Relaxed crystal structures

MgHgZn2S4 (I-42m), relaxed in r2SCANh:
{"group": "I-42m", "cell": {"a": 5.542, "c": 11.325}, "sites": [["Mg", "2a", 0, 0, 0], ["Hg", "2b", 0, 0, 0.5], ["Zn", "4d", 0, 0.5, 0.25], ["S", "8i", 0.2411, 0.2411, 0.1353]]}

Mg8Hg7Zn16GeS32 (P-42m), relaxed in r2SCANh:
{"group": "P-42m", "cell": {"a": 11.095, "c": 11.334}, "sites": [["Mg", "1a", 0, 0, 0], ["Mg", "1d", 0.5, 0.5, 0], ["Mg", "2e", 0.5, 0, 0], ["Mg", "4n", 0.2509, 0.2509, 0.4993], ["Hg", "1b", 0.5, 0.5, 0.5], ["Hg", "2f", 0.5, 0, 0.5], ["Hg", "4n", 0.2501, 0.2501, 0.0005], ["Zn", "8o", 0.0001, 0.251, 0.2489], ["Zn", "8o", 0.2501, 0.4997, 0.75], ["Ge", "1c", 0, 0, 0.5], ["S", "4n", 0.1207, 0.1207, 0.8648], ["S", "4n", 0.1316, 0.1316, 0.3619], ["S", "4n", 0.3711, 0.3711, 0.3641], ["S", "4n", 0.3794, 0.3794, 0.8648], ["S", "8o", 0.1207, 0.3803, 0.1349], ["S", "8o", 0.1296, 0.3703, 0.6352]]}

SrMg8Hg7Zn16S32 (P-42m), relaxed in r2SCANh:
{"group": "P-42m", "cell": {"a": 11.135, "c": 11.347}, "sites": [["Sr", "1a", 0, 0, 0], ["Mg", "1b", 0.5, 0.5, 0.5], ["Mg", "1c", 0, 0, 0.5], ["Mg", "2f", 0.5, 0, 0.5], ["Mg", "4n", 0.255, 0.255, 0.0016], ["Hg", "1d", 0.5, 0.5, 0], ["Hg", "2e", 0.5, 0, 0], ["Hg", "4n", 0.2496, 0.2496, 0.4994], ["Zn", "8o", 0.0015, 0.2535, 0.2534], ["Zn", "8o", 0.2503, 0.4988, 0.7493], ["S", "4n", 0.1206, 0.1206, 0.6358], ["S", "4n", 0.1415, 0.1415, 0.146], ["S", "4n", 0.3734, 0.3734, 0.1376], ["S", "4n", 0.3791, 0.3791, 0.6345], ["S", "8o", 0.1216, 0.3822, 0.3667], ["S", "8o", 0.1295, 0.37, 0.8648]]}

Mg8Hg8Zn16SeS31 (Cm), relaxed in r2SCANh:
{"group": "Cm", "cell": {"a": 15.696, "b": 15.707, "c": 11.333, "beta": 90.01}, "sites": [["Mg", "2a", 0, 0, 0], ["Mg", "2a", 0.2445, 0, 0.5059], ["Mg", "2a", 0.4943, 0, 0.0054], ["Mg", "2a", 0.7445, 0, 0.5057], ["Mg", "4b", 0.2443, 0.25, 0.0055], ["Mg", "4b", 0.4946, 0.2492, 0.5064], ["Hg", "2a", 0.2456, 0, 0.0052], ["Hg", "2a", 0.4945, 0, 0.506], ["Hg", "2a", 0.7416, 0, 0.0024], ["Hg", "2a", 0.9942, 0, 0.5053], ["Hg", "4b", 0.2443, 0.2492, 0.5065], ["Hg", "4b", 0.4946, 0.2501, 0.0059], ["Zn", "4b", 0.1193, 0.3751, 0.2557], ["Zn", "4b", 0.1191, 0.3749, 0.7553], ["Zn", "4b", 0.1197, 0.1251, 0.2557], ["Zn", "4b", 0.12, 0.1253, 0.7547], ["Zn", "4b", 0.3693, 0.3701, 0.2598], ["Zn", "4b", 0.3692, 0.3749, 0.7553], ["Zn", "4b", 0.3695, 0.124, 0.2561], ["Zn", "4b", 0.3696, 0.1249, 0.7558], ["Se", "2a", 0.8749, 0, 0.1408], ["S", "2a", 0.1165, 0, 0.1413], ["S", "2a", 0.124, 0, 0.6408], ["S", "2a", 0.365, 0, 0.6413], ["S", "2a", 0.3742, 0, 0.141], ["S", "2a", 0.614, 0, 0.1414], ["S", "2a", 0.6239, 0, 0.6411], ["S", "2a", 0.865, 0, 0.6411], ["S", "4b", 0.1149, 0.2501, 0.641], ["S", "4b", 0.124, 0.2501, 0.1412], ["S", "4b", 0.244, 0.3698, 0.8691], ["S", "4b", 0.2438, 0.3787, 0.3717], ["S", "4b", 0.2446, 0.1203, 0.3706], ["S", "4b", 0.2445, 0.1295, 0.8702], ["S", "4b", 0.3649, 0.2481, 0.1409], ["S", "4b", 0.374, 0.2497, 0.6412], ["S", "4b", 0.4945, 0.1205, 0.8704], ["S", "4b", 0.4944, 0.1293, 0.3706], ["S", "4b", 0.4953, 0.3697, 0.3718], ["S", "4b", 0.495, 0.3784, 0.8686]]}

Mg8Hg7Zn16SnS32 (P-42m), relaxed in r2SCANh:
{"group": "P-42m", "cell": {"a": 11.119, "c": 11.354}, "sites": [["Mg", "1a", 0, 0, 0], ["Mg", "1d", 0.5, 0.5, 0], ["Mg", "2e", 0.5, 0, 0], ["Mg", "4n", 0.2531, 0.2531, 0.4992], ["Hg", "1b", 0.5, 0.5, 0.5], ["Hg", "2f", 0.5, 0, 0.5], ["Hg", "4n", 0.2501, 0.2501, 0.0008], ["Zn", "8o", 0.0002, 0.253, 0.2468], ["Zn", "8o", 0.2504, 0.4993, 0.7503], ["Sn", "1c", 0, 0, 0.5], ["S", "4n", 0.1208, 0.1208, 0.8649], ["S", "4n", 0.1387, 0.1387, 0.355], ["S", "4n", 0.3722, 0.3722, 0.3634], ["S", "4n", 0.3793, 0.3793, 0.8651], ["S", "8o", 0.1213, 0.3817, 0.1338], ["S", "8o", 0.1295, 0.3702, 0.6353]]}

Mg8Hg8Zn16OS31 (Cm), relaxed in r2SCANh:
{"group": "Cm", "cell": {"a": 15.61, "b": 15.584, "c": 11.26, "beta": 90.02}, "sites": [["Mg", "2a", 0, 0, 0], ["Mg", "2a", 0.2285, 0, 0.4775], ["Mg", "2a", 0.4791, 0, 0.9791], ["Mg", "2a", 0.7291, 0, 0.4772], ["Mg", "4b", 0.2282, 0.2504, 0.9795], ["Mg", "4b", 0.4793, 0.2529, 0.4755], ["Hg", "2a", 0.2279, 0, 0.9819], ["Hg", "2a", 0.4787, 0, 0.4771], ["Hg", "2a", 0.7333, 0, 0.9799], ["Hg", "2a", 0.9771, 0, 0.4784], ["Hg", "4b", 0.2276, 0.2473, 0.4751], ["Hg", "4b", 0.4798, 0.2501, 0.9766], ["Zn", "4b", 0.1016, 0.1243, 0.7291], ["Zn", "4b", 0.1037, 0.1067, 0.2128], ["Zn", "4b", 0.1042, 0.3716, 0.2265], ["Zn", "4b", 0.104, 0.3749, 0.7277], ["Zn", "4b", 0.3528, 0.1253, 0.7284], ["Zn", "4b", 0.3534, 0.1262, 0.2288], ["Zn", "4b", 0.3551, 0.3758, 0.2277], ["Zn", "4b", 0.3557, 0.3758, 0.732], ["O", "2a", 0.0965, 0, 0.1143], ["S", "2a", 0.108, 0, 0.613], ["S", "2a", 0.3488, 0, 0.6133], ["S", "2a", 0.3563, 0, 0.1144], ["S", "2a", 0.6006, 0, 0.1137], ["S", "2a", 0.6084, 0, 0.6127], ["S", "2a", 0.8491, 0, 0.6148], ["S", "2a", 0.8644, 0, 0.1118], ["S", "4b", 0.0989, 0.2491, 0.6133], ["S", "4b", 0.1081, 0.2433, 0.1141], ["S", "4b", 0.2263, 0.1176, 0.3373], ["S", "4b", 0.2267, 0.1286, 0.8454], ["S", "4b", 0.2289, 0.3704, 0.8432], ["S", "4b", 0.2294, 0.3788, 0.3416], ["S", "4b", 0.3497, 0.2503, 0.1128], ["S", "4b", 0.3581, 0.2508, 0.613], ["S", "4b", 0.4784, 0.1202, 0.8424], ["S", "4b", 0.4789, 0.1304, 0.3421], ["S", "4b", 0.4806, 0.3842, 0.8496], ["S", "4b", 0.4823, 0.3734, 0.3373]]}

Mg8Hg7CdZn16S32 (P-42m), relaxed in r2SCANh:
{"group": "P-42m", "cell": {"a": 11.087, "c": 11.31}, "sites": [["Mg", "1a", 0, 0, 0], ["Mg", "1d", 0.5, 0.5, 0], ["Mg", "2e", 0.5, 0, 0], ["Mg", "4n", 0.2503, 0.2503, 0.4996], ["Hg", "1b", 0.5, 0.5, 0.5], ["Hg", "2f", 0.5, 0, 0.5], ["Hg", "4n", 0.2497, 0.2497, 0], ["Cd", "1c", 0, 0, 0.5], ["Zn", "8o", 0.0003, 0.2498, 0.2504], ["Zn", "8o", 0.2499, 0.4999, 0.7501], ["S", "4n", 0.1204, 0.1204, 0.8644], ["S", "4n", 0.1288, 0.1288, 0.366], ["S", "4n", 0.3706, 0.3706, 0.3643], ["S", "4n", 0.3794, 0.3794, 0.8648], ["S", "8o", 0.1204, 0.3794, 0.1355], ["S", "8o", 0.1296, 0.3704, 0.6353]]}

PbMg8Hg7Zn16S32 (P-42m), relaxed in r2SCANh:
{"group": "P-42m", "cell": {"a": 11.127, "c": 11.353}, "sites": [["Pb", "1a", 0, 0, 0], ["Mg", "1b", 0.5, 0.5, 0.5], ["Mg", "1c", 0, 0, 0.5], ["Mg", "2f", 0.5, 0, 0.5], ["Mg", "4n", 0.2539, 0.2539, 0.0008], ["Hg", "1d", 0.5, 0.5, 0], ["Hg", "2e", 0.5, 0, 0], ["Hg", "4n", 0.25, 0.25, 0.4993], ["Zn", "8o", 0.0005, 0.2533, 0.2535], ["Zn", "8o", 0.2504, 0.4992, 0.7496], ["S", "4n", 0.1207, 0.1207, 0.6353], ["S", "4n", 0.1409, 0.1409, 0.1465], ["S", "4n", 0.3727, 0.3727, 0.1369], ["S", "4n", 0.3793, 0.3793, 0.6348], ["S", "8o", 0.1215, 0.382, 0.3665], ["S", "8o", 0.1295, 0.3702, 0.8647]]}

CaMg8Hg7Zn16S32 (P-42m), relaxed in r2SCANh:
{"group": "P-42m", "cell": {"a": 11.113, "c": 11.332}, "sites": [["Ca", "1a", 0, 0, 0], ["Mg", "1b", 0.5, 0.5, 0.5], ["Mg", "1c", 0, 0, 0.5], ["Mg", "2f", 0.5, 0, 0.5], ["Mg", "4n", 0.253, 0.253, 0.0014], ["Hg", "1d", 0.5, 0.5, 0], ["Hg", "2e", 0.5, 0, 0], ["Hg", "4n", 0.2495, 0.2495, 0.4996], ["Zn", "8o", 0.0011, 0.2519, 0.2517], ["Zn", "8o", 0.2501, 0.4992, 0.7495], ["S", "4n", 0.1205, 0.1205, 0.6357], ["S", "4n", 0.1352, 0.1352, 0.1402], ["S", "4n", 0.3722, 0.3722, 0.1369], ["S", "4n", 0.3791, 0.3791, 0.6347], ["S", "8o", 0.121, 0.3809, 0.3656], ["S", "8o", 0.1296, 0.3702, 0.8648]]}
